Relaxed surfaces of CuFeO2 (P63/mmc)

Miller indices refer to the conventional cell with roughly a = 3.0 Å, c = 11.5 Å. A slab's termination, or an adsorbate's site, needn't be the most stable one. Unless it was free, the lattice is the bulk crystal's, which may come from another functional.

A (10-10) slab (8 Cu, 8 Fe and 16 O atoms), relaxed in r2SCAN+U:
32
Lattice="3.0283 0 0 0 11.4902 0 0 0 23.8117" pbc="T T F"
O 0 6.774 7.145
O 0 10.462 7.144
Cu 0 8.618 7.189
Fe 1.514 5.952 7.993
Fe 1.514 11.284 7.993
O 0 1.017 8.776
O 0 4.728 8.776
Cu 0 2.873 8.894
O 1.514 6.771 9.774
Cu 1.514 8.618 9.791
O 1.514 10.465 9.773
Fe 0 0.074 10.58
Fe 0 5.67 10.581
O 1.514 1.035 11.48
Cu 1.514 2.872 11.492
O 1.514 4.71 11.48
O 0 6.78 12.332
Cu 0 8.618 12.319
O 0 10.455 12.332
Fe 1.514 5.82 13.231
Fe 1.514 11.416 13.231
O 0 1.026 14.039
Cu 0 2.873 14.02
O 0 4.72 14.038
Cu 1.514 8.617 14.918
O 1.514 6.762 15.035
O 1.514 10.473 15.035
Fe 0 0.206 15.819
Fe 0 5.538 15.819
Cu 1.514 2.872 16.623
O 1.514 1.028 16.667
O 1.514 4.716 16.667

A (11-28) slab (40 Cu, 40 Fe and 80 O atoms), relaxed in r2SCAN+U:
160
Lattice="10.5403 0 0 0 16.6959 0 0 0 24.1155" pbc="T T F"
O 2.76 11.114 7.237
O 8.03 11.114 7.237
O 2.507 2.771 7.251
O 7.778 2.771 7.251
O 1.55 15.826 7.639
O 6.82 15.826 7.639
O 3.72 7.479 7.657
O 8.99 7.48 7.657
Fe 2.135 1.043 7.781
Fe 7.405 1.043 7.781
Cu 1.442 4.328 7.786
Cu 6.712 4.328 7.786
Fe 3.133 9.398 7.784
Fe 8.403 9.398 7.784
Cu 3.821 12.671 7.793
Cu 9.091 12.671 7.793
O 0.324 1.364 8.259
O 5.594 1.364 8.259
O 4.944 9.704 8.26
O 10.214 9.704 8.26
Cu 3.608 3.571 8.544
Cu 8.878 3.571 8.544
Fe 0.124 7.856 8.549
Fe 5.394 7.856 8.549
Cu 1.646 11.902 8.527
Cu 6.916 11.902 8.527
Fe 5.136 16.205 8.538
Fe 10.406 16.205 8.538
O 1.017 6.041 8.605
O 6.288 6.041 8.605
O 4.235 14.388 8.615
O 9.505 14.388 8.615
O 3.344 0.254 9.132
O 8.614 0.254 9.132
O 1.938 8.6 9.152
O 7.208 8.6 9.152
Fe 2.786 6.761 9.258
Fe 8.057 6.761 9.258
Fe 2.468 15.104 9.262
Fe 7.738 15.104 9.262
Cu 0.527 2.619 9.559
Cu 5.798 2.619 9.559
Cu 4.746 10.961 9.565
Cu 10.016 10.961 9.565
O 3.674 5.016 9.749
O 8.944 5.016 9.749
O 1.6 13.344 9.734
O 6.87 13.344 9.734
O 0.752 15.84 10.244
O 6.022 15.84 10.244
O 4.518 7.494 10.259
O 9.788 7.494 10.259
Cu 3.466 1.513 10.503
Cu 8.736 1.513 10.503
Fe 0.116 5.698 10.515
Fe 5.386 5.698 10.515
Cu 1.803 9.848 10.521
Cu 7.074 9.848 10.521
Fe 5.158 14.039 10.506
Fe 10.428 14.04 10.506
O 0.902 3.891 10.83
O 6.172 3.891 10.83
O 4.363 12.234 10.838
O 9.633 12.234 10.838
O 1.865 6.433 11.17
O 7.135 6.433 11.17
O 3.408 14.774 11.158
O 8.678 14.774 11.158
Fe 2.677 4.629 11.496
Fe 7.947 4.629 11.496
Fe 2.584 12.976 11.493
Fe 7.854 12.976 11.493
Cu 0.753 0.409 11.608
Cu 6.023 0.409 11.608
Cu 4.528 8.76 11.62
Cu 9.798 8.76 11.62
O 3.488 2.805 11.824
O 8.758 2.805 11.824
O 1.787 11.147 11.829
O 7.058 11.148 11.829
O 4.417 5.32 12.291
O 9.687 5.321 12.291
O 0.848 13.674 12.286
O 6.118 13.674 12.286
Cu 1.882 7.716 12.508
Cu 7.152 7.716 12.508
Cu 3.377 16.061 12.495
Cu 8.647 16.061 12.496
Fe 5.228 3.496 12.619
Fe 10.498 3.496 12.619
Fe 0.051 11.846 12.623
Fe 5.321 11.846 12.623
O 0.77 1.693 12.946
O 6.04 1.693 12.946
O 4.498 10.048 12.958
O 9.768 10.048 12.958
O 1.733 4.234 13.286
O 7.003 4.234 13.286
O 3.543 12.588 13.277
O 8.813 12.588 13.277
Fe 2.519 2.427 13.601
Fe 7.789 2.427 13.601
Cu 4.439 6.612 13.612
Cu 9.709 6.612 13.613
Fe 2.747 10.782 13.609
Fe 8.018 10.782 13.609
Cu 0.832 14.973 13.595
Cu 6.102 14.973 13.595
O 3.387 0.632 13.857
O 8.657 0.632 13.857
O 1.883 8.981 13.872
O 7.153 8.981 13.872
O 4.231 3.11 14.367
O 9.502 3.11 14.367
O 1.035 11.478 14.382
O 6.305 11.478 14.382
Cu 2.108 5.506 14.557
Cu 7.378 5.506 14.557
Cu 3.159 13.86 14.55
Cu 8.43 13.86 14.55
Fe 5.119 1.364 14.857
Fe 10.389 1.364 14.857
Fe 0.167 9.717 14.853
Fe 5.437 9.717 14.853
O 4.562 7.871 14.984
O 9.832 7.871 14.984
O 0.697 16.222 14.964
O 5.967 16.222 14.964
O 1.618 2.085 15.511
O 6.888 2.085 15.511
O 3.67 10.433 15.5
O 8.94 10.433 15.5
Fe 2.511 0.27 15.567
Fe 7.781 0.27 15.567
Cu 4.298 4.554 15.571
Cu 9.568 4.554 15.572
Fe 2.769 8.616 15.578
Fe 8.04 8.616 15.578
Cu 0.989 12.919 15.588
Cu 6.259 12.919 15.588
O 2.311 6.762 15.857
O 7.581 6.762 15.857
O 2.961 15.118 15.855
O 8.231 15.118 15.855
Cu 1.193 3.798 16.33
Cu 6.463 3.798 16.33
Fe 0.5 7.083 16.334
Fe 5.77 7.083 16.334
Cu 4.084 12.15 16.323
Cu 9.354 12.15 16.323
Fe 4.772 15.424 16.332
Fe 10.042 15.424 16.332
O 4.185 0.646 16.458
O 9.456 0.646 16.458
O 1.085 8.996 16.476
O 6.355 8.996 16.476
O 0.128 5.354 16.865
O 5.398 5.354 16.865
O 5.145 13.707 16.878
O 10.415 13.707 16.878

A (10-11) slab (32 Cu, 32 Fe and 64 O atoms), relaxed in r2SCAN+U:
128
Lattice="11.8826 0 0 -1.5435 12.0581 0 0 0 24.3826" pbc="T T F"
Fe 10.975 4.461 7.493
Fe 10.204 10.49 7.493
O 6.109 0.772 7.712
O 5.337 6.801 7.712
O 5.74 3.792 7.786
O 4.968 9.821 7.786
O 0.298 0.037 8.179
O -0.092 3.019 8.19
Cu 7.522 4.025 8.193
O -0.474 6.066 8.179
O -0.864 9.047 8.19
Cu 6.75 10.054 8.193
Cu 7.832 0.997 8.295
Cu 7.06 7.026 8.295
Fe 4.992 2.155 8.445
O 9.35 4.257 8.434
Fe 4.604 5.183 8.444
Fe 4.22 8.184 8.445
O 8.579 10.286 8.434
Fe 3.832 11.213 8.444
Cu 2.033 0.291 8.698
O 9.582 1.228 8.692
Cu 1.655 3.212 8.704
Cu 1.261 6.32 8.698
O 8.81 7.256 8.692
Cu 0.883 9.241 8.704
O 3.847 0.483 8.94
O 3.46 3.484 8.93
O 3.075 6.512 8.94
O 2.689 9.513 8.93
Fe 10.322 2.755 9.596
Fe 9.888 5.944 9.597
Fe 9.55 8.784 9.596
Fe 9.116 11.973 9.597
O 5.401 2.204 10.363
O 5.006 5.213 10.361
O 4.629 8.233 10.363
O 4.234 11.242 10.361
O 10.911 4.453 10.641
O 10.139 10.482 10.641
O 11.332 1.434 10.723
Cu 7.185 2.432 10.743
Cu 6.797 5.444 10.739
O 10.56 7.463 10.723
Cu 6.413 8.461 10.743
Cu 6.025 11.474 10.739
Fe 4.349 0.539 10.906
Fe 3.951 3.548 10.896
Fe 3.577 6.568 10.906
Fe 3.18 9.577 10.896
Cu 1.229 1.661 11.124
O 8.959 2.668 11.126
Cu 0.819 4.682 11.079
O 8.578 5.658 11.13
Cu 0.457 7.69 11.124
O 8.187 8.697 11.126
Cu 0.047 10.711 11.079
O 7.806 11.687 11.13
O 3.011 1.89 11.545
O 2.614 4.914 11.527
O 2.24 7.919 11.545
O 1.842 10.943 11.527
Fe 9.912 1.253 12.221
Fe 9.609 4.266 12.162
Fe 9.14 7.282 12.221
Fe 8.837 10.295 12.162
O 4.626 3.629 12.838
O 3.855 9.658 12.838
O 5.024 0.605 12.856
O 4.252 6.634 12.856
Cu 6.819 0.837 13.303
O 10.562 2.851 13.256
Cu 6.409 3.858 13.259
O 10.171 5.89 13.253
Cu 6.047 6.867 13.303
O 9.79 8.88 13.256
Cu 5.637 9.887 13.259
O 9.399 11.919 13.253
Fe 3.687 1.971 13.486
Fe 3.289 4.98 13.476
Fe 2.915 8 13.486
Fe 2.517 11.009 13.476
Cu 0.841 0.075 13.644
Cu 0.453 3.087 13.64
Cu 0.069 6.104 13.644
Cu -0.319 9.116 13.64
O 8.609 1.066 13.741
O 8.188 4.085 13.659
O 7.838 7.095 13.741
O 7.416 10.114 13.659
O 2.632 0.306 14.021
O 2.237 3.316 14.02
O 1.86 6.335 14.021
O 1.465 9.345 14.02
Fe 9.199 2.764 14.787
Fe 8.86 5.604 14.785
Fe 8.427 8.793 14.787
Fe 8.089 11.633 14.785
O 3.791 5.036 15.443
O 3.019 11.065 15.443
O 4.178 2.035 15.453
O 3.406 8.064 15.452
Cu 5.983 2.307 15.679
O 9.938 4.292 15.69
Cu 5.605 5.229 15.684
Cu 5.211 8.336 15.678
O 9.167 10.321 15.69
Cu 4.833 11.257 15.684
Fe 3.034 0.336 15.939
O 10.17 1.262 15.948
Fe 2.646 3.364 15.938
Fe 2.262 6.365 15.939
O 9.398 7.291 15.948
Fe 1.874 9.393 15.938
Cu -0.194 4.522 16.087
Cu -0.966 10.551 16.087
Cu 0.116 1.494 16.19
O 7.73 2.5 16.193
O 7.34 5.482 16.204
Cu -0.656 7.523 16.19
O 6.958 8.53 16.192
O 6.568 11.511 16.204
O 1.898 1.727 16.597
O 1.126 7.756 16.597
O 1.529 4.747 16.671
O 0.757 10.776 16.671
Fe 8.545 1.058 16.89
Fe 7.773 7.087 16.89

A (11-20) slab (32 Cu, 32 Fe and 64 O atoms), relaxed in r2SCAN+U:
128
Lattice="10.5403 0 0 0 11.4902 0 0 0 26.2531" pbc="T T F"
O 1.569 1.011 7.105
O 1.569 4.735 7.104
O 8.973 6.753 7.12
O 8.973 10.484 7.119
Cu 1.567 2.873 7.217
Cu 8.961 8.618 7.224
Fe 0.004 5.751 7.343
Fe 0.004 11.486 7.343
Fe 2.591 0.255 8.625
O 4.275 1.055 8.615
O 4.275 4.69 8.615
Fe 2.591 5.491 8.625
Fe 7.944 6.009 8.624
O 6.249 6.805 8.58
O 6.249 10.431 8.58
Fe 7.944 11.227 8.624
O 9.598 1.031 8.68
Cu 4.237 2.873 8.702
O 9.598 4.714 8.68
O 0.952 6.777 8.676
Cu 6.303 8.618 8.67
O 0.952 10.459 8.676
Cu 9.677 2.873 8.806
Cu 0.891 8.618 8.815
Fe 5.278 0.009 9.909
Fe 5.278 5.736 9.909
O 7.062 1.021 10
O 7.062 4.724 10
O 3.483 6.767 10.019
O 3.483 10.469 10.019
Cu 7.093 2.873 10.062
Cu 3.443 8.618 10.083
Fe 0.002 0.002 10.235
O 1.71 1.051 10.185
Cu 1.7 2.873 10.2
O 1.71 4.695 10.185
Fe 0.002 5.743 10.235
O 8.839 6.789 10.179
Cu 8.829 8.618 10.194
O 8.839 10.446 10.179
Cu 6.158 8.618 11.538
Fe 7.857 0.045 11.611
O 4.388 1.017 11.563
Cu 4.385 2.873 11.556
O 4.388 4.729 11.562
Fe 7.857 5.701 11.611
Fe 2.678 5.795 11.612
O 6.146 6.765 11.552
O 6.146 10.471 11.552
Fe 2.678 11.441 11.612
O 9.641 1.028 11.674
Cu 9.65 2.872 11.663
O 9.641 4.717 11.673
O 0.89 6.78 11.675
Cu 0.893 8.618 11.664
O 0.89 10.456 11.675
Fe 5.273 0 13.039
Fe 5.273 5.745 13.039
O 1.754 1.031 13.132
O 7.024 1.031 13.122
Cu 1.755 2.873 13.132
Cu 7.025 2.872 13.121
O 1.754 4.714 13.132
O 7.024 4.714 13.121
O 3.519 6.772 13.131
O 8.789 6.772 13.122
Cu 3.506 8.618 13.13
Cu 8.776 8.618 13.123
O 3.519 10.464 13.131
O 8.789 10.463 13.123
Fe 0.003 0 13.214
Fe 0.003 5.745 13.214
Fe 2.587 0.044 14.642
O 4.371 1.028 14.58
Cu 4.38 2.873 14.59
O 4.37 4.717 14.58
Fe 2.587 5.701 14.642
Fe 7.948 5.794 14.641
O 6.16 6.779 14.578
Cu 6.163 8.618 14.589
O 6.16 10.456 14.578
Fe 7.948 11.44 14.642
O 9.658 1.016 14.691
Cu 9.655 2.872 14.697
O 9.658 4.728 14.691
O 0.876 6.764 14.701
Cu 0.888 8.618 14.715
O 0.876 10.471 14.701
Fe 5.272 0.002 16.019
Fe 5.272 5.743 16.019
O 6.981 1.05 16.068
Cu 6.971 2.872 16.053
O 6.98 4.695 16.068
O 3.569 6.789 16.074
Cu 3.559 8.618 16.059
O 3.569 10.446 16.074
Cu 1.823 2.872 16.191
O 8.753 6.766 16.234
Cu 8.713 8.617 16.17
O 8.753 10.469 16.234
Fe 0.008 0.009 16.344
O 1.792 1.021 16.254
O 1.792 4.724 16.253
Fe 0.008 5.736 16.344
Cu 4.407 2.872 17.447
Cu 6.162 8.617 17.438
Fe 7.861 0.254 17.628
O 4.328 1.031 17.573
O 9.545 1.055 17.639
Cu 9.507 2.872 17.551
O 4.328 4.714 17.573
O 9.545 4.69 17.638
Fe 7.861 5.49 17.628
Fe 2.674 6.008 17.629
O 6.222 6.776 17.577
Cu 1.033 8.617 17.583
O 6.222 10.459 17.577
Fe 2.674 11.226 17.629
O 0.979 6.804 17.673
O 0.979 10.431 17.673
Fe 5.274 5.749 18.91
Fe 5.274 11.485 18.91
Cu 6.837 2.872 19.036
Cu 3.69 8.617 19.029
O 6.839 1.01 19.149
O 6.839 4.734 19.148
O 3.703 6.751 19.134
O 3.703 10.482 19.133

A (11-26) slab (40 Cu, 40 Fe and 80 O atoms), relaxed in r2SCAN+U:
160
Lattice="10.5403 0 0 0 14.6478 0 0 0 26.0174" pbc="T T F"
O 0.573 6.138 7.17
O 5.843 6.136 7.17
O 2.707 13.957 7.235
O 7.977 13.957 7.234
Cu 3.769 0.926 7.586
Cu 9.039 0.925 7.586
Fe 4.995 4.773 7.864
Fe 10.264 4.774 7.863
Fe 3.052 12.316 7.995
Fe 8.322 12.316 7.995
O 3.638 10.404 8.141
O 8.908 10.404 8.14
O 4.249 2.714 8.169
O 9.519 2.714 8.169
Cu 0.778 7.54 8.303
Cu 6.048 7.539 8.302
O 3.258 5.229 8.407
O 8.528 5.228 8.407
O 4.863 12.69 8.438
O 10.132 12.69 8.438
Cu 1.62 0.231 8.46
Cu 6.89 0.23 8.461
Fe 2.614 3.598 9.037
Fe 7.884 3.597 9.037
Fe 0.036 10.908 8.985
Fe 5.306 10.908 8.984
O 0.923 9.138 9.288
O 6.193 9.137 9.287
O 1.678 1.841 9.449
O 6.948 1.84 9.45
O 0.789 4.321 9.481
O 6.06 4.32 9.481
Cu 3.333 6.717 9.469
Cu 8.604 6.717 9.469
O 1.864 11.714 9.47
O 7.134 11.713 9.469
Cu 4.688 14.106 9.565
Cu 9.958 14.107 9.565
Fe 2.709 9.901 9.832
Fe 7.978 9.9 9.831
Fe 5.201 2.588 9.986
Fe 10.472 2.588 9.985
O 3.545 8.21 10.531
O 8.815 8.21 10.531
O 4.341 0.903 10.649
O 9.612 0.904 10.649
Cu 0.872 5.816 10.595
Cu 6.142 5.815 10.595
O 4.432 10.71 10.717
O 9.7 10.71 10.717
Cu 1.737 13.134 10.651
Cu 7.007 13.133 10.651
O 3.495 3.424 10.762
O 8.765 3.423 10.762
Fe 0.057 8.951 11.191
Fe 5.327 8.951 11.191
Fe 2.57 1.689 11.282
Fe 7.84 1.688 11.282
O 0.899 7.233 11.783
O 6.169 7.233 11.783
O 1.787 9.813 11.774
O 7.057 9.813 11.773
Cu 4.443 12.175 11.84
Cu 9.711 12.175 11.84
O 1.727 14.592 11.78
O 6.997 14.591 11.78
O 0.844 2.531 11.9
O 6.114 2.531 11.901
Cu 3.487 4.887 11.893
Cu 8.756 4.886 11.894
Fe 5.256 0.805 12.45
Fe 10.526 0.806 12.45
Fe 2.643 8.106 12.384
Fe 7.913 8.105 12.384
Cu 1.785 11.249 12.94
Cu 7.055 11.25 12.939
O 4.412 13.659 12.937
O 9.682 13.66 12.937
O 3.499 6.356 13.004
O 8.769 6.355 13.004
O 4.406 8.854 13.013
O 9.676 8.853 13.013
O 3.493 1.55 13.08
O 8.763 1.55 13.08
Cu 0.85 3.96 13.077
Cu 6.121 3.959 13.079
Fe 5.262 7.104 13.634
Fe 10.532 7.103 13.633
Fe 2.649 14.403 13.568
Fe 7.92 14.404 13.568
Cu 4.419 10.323 14.124
Cu 9.689 10.322 14.124
O 1.791 12.678 14.117
O 7.062 12.678 14.116
O 0.908 0.617 14.238
O 6.179 0.618 14.237
Cu 3.465 3.034 14.177
Cu 8.733 3.034 14.177
O 0.848 5.396 14.243
O 6.119 5.396 14.244
O 1.736 7.976 14.234
O 7.007 7.977 14.234
Fe 0.065 13.52 14.736
Fe 5.335 13.521 14.736
Fe 2.578 6.258 14.826
Fe 7.848 6.259 14.826
O 3.475 4.499 15.3
O 8.743 4.499 15.3
O 4.411 11.786 15.255
O 9.681 11.785 15.255
Cu 0.898 2.075 15.367
Cu 6.168 2.076 15.366
Cu 1.764 9.393 15.423
Cu 7.033 9.394 15.422
O 3.563 14.306 15.369
O 8.834 14.306 15.368
O 4.36 6.999 15.486
O 9.63 6.999 15.486
Fe 2.704 12.622 16.033
Fe 7.974 12.621 16.031
Fe 5.197 5.309 16.187
Fe 10.467 5.308 16.186
Cu 3.217 1.103 16.453
Cu 8.487 1.103 16.453
O 0.771 3.496 16.548
O 6.041 3.496 16.548
Cu 4.572 8.492 16.549
Cu 9.843 8.492 16.549
O 1.846 10.888 16.537
O 7.116 10.889 16.536
O 0.957 13.368 16.569
O 6.228 13.369 16.568
O 1.712 6.071 16.729
O 6.982 6.072 16.73
Fe 2.599 4.301 17.033
Fe 7.869 4.301 17.033
Fe 0.022 11.611 16.981
Fe 5.292 11.612 16.98
Cu 1.016 0.33 17.557
Cu 6.285 0.331 17.556
O 3.043 2.519 17.579
O 8.313 2.52 17.579
O 4.648 9.981 17.61
O 9.918 9.981 17.611
Cu 1.857 7.669 17.715
Cu 7.127 7.67 17.715
O 3.656 12.496 17.849
O 8.926 12.495 17.848
O 4.267 4.805 17.877
O 9.537 4.805 17.876
Fe 4.853 2.894 18.023
Fe 10.123 2.893 18.022
Fe 2.911 10.435 18.154
Fe 8.181 10.436 18.153
Cu 4.137 14.284 18.432
Cu 9.406 14.284 18.431
O 5.199 1.252 18.783
O 10.468 1.252 18.783
O 2.062 9.071 18.848
O 7.332 9.073 18.848

A (10-12) slab (24 Cu, 24 Fe and 48 O atoms), relaxed in r2SCAN+U:
96
Lattice="3.0283 0 0 0 25.2823 0 0 0 28.45" pbc="T T F"
O 1.514 9.121 7.275
O 1.514 21.763 7.274
O 1.514 3.121 7.925
O 1.514 15.763 7.924
Cu 1.514 7.452 7.995
Cu 1.514 20.095 7.995
Fe 0 4.243 8.339
Fe 0 16.885 8.339
Fe 1.514 10.397 8.455
Fe 1.514 23.038 8.456
O 1.514 5.665 8.554
Cu 1.514 14.071 8.65
O 1.514 18.307 8.555
Cu 1.514 1.429 8.651
O 1.514 12.306 9.256
O 1.514 24.947 9.257
O 0 10.138 9.654
O 0 22.779 9.654
O 0 4.191 10.308
Cu 0 8.423 10.308
O 0 16.832 10.308
Cu 0 21.064 10.308
Fe 1.514 5.515 10.593
Fe 0 11.898 10.598
Fe 1.514 18.156 10.593
Fe 0 24.538 10.6
O 0 6.75 11.035
O 0 19.392 11.035
Cu 0 2.518 11.055
Cu 0 15.159 11.055
O 0 0.846 11.802
O 1.514 11.276 11.834
O 0 13.487 11.801
O 1.514 23.917 11.835
Cu 1.514 9.581 12.601
Cu 1.514 22.222 12.602
O 1.514 5.281 12.655
O 1.514 17.923 12.655
Fe 1.514 0.245 13.033
Fe 1.514 12.886 13.032
Fe 0 6.56 13.055
Fe 0 19.201 13.055
Cu 1.514 3.609 13.426
O 1.514 7.897 13.382
Cu 1.514 16.251 13.426
O 1.514 20.538 13.382
O 1.514 1.929 14.19
O 1.514 14.57 14.189
O 0 12.352 14.26
O 0 24.994 14.261
Cu 0 10.672 15.024
Cu 0 23.313 15.024
O 0 6.385 15.068
O 0 19.026 15.068
Fe 0 1.395 15.418
Fe 1.514 7.721 15.395
Fe 0 14.036 15.417
Fe 1.514 20.362 15.395
Cu 0 4.7 15.849
O 0 9 15.796
Cu 0 17.342 15.848
O 0 21.641 15.795
O 1.514 0.794 16.649
O 0 3.006 16.616
O 1.514 13.436 16.648
O 0 15.647 16.615
O 1.514 7.531 17.415
Cu 1.514 11.764 17.395
O 1.514 20.172 17.415
Cu 1.514 24.405 17.395
Fe 1.514 2.384 17.852
Fe 0 8.767 17.857
Fe 1.514 15.025 17.851
Fe 0 21.408 17.857
Cu 1.514 5.858 18.142
O 1.514 10.091 18.142
Cu 1.514 18.499 18.142
O 1.514 22.732 18.142
O 1.514 4.144 18.796
O 1.514 16.785 18.796
O 0 1.976 19.194
O 0 14.617 19.193
Cu 0 0.21 19.8
Cu 0 12.852 19.799
O 0 8.617 19.896
O 0 21.257 19.895
Fe 0 3.885 19.995
Fe 0 16.526 19.994
Fe 1.514 10.039 20.111
Fe 1.514 22.679 20.111
Cu 0 6.829 20.455
O 0 11.161 20.525
Cu 0 19.469 20.455
O 0 23.8 20.526
O 0 5.161 21.175
O 0 17.801 21.176
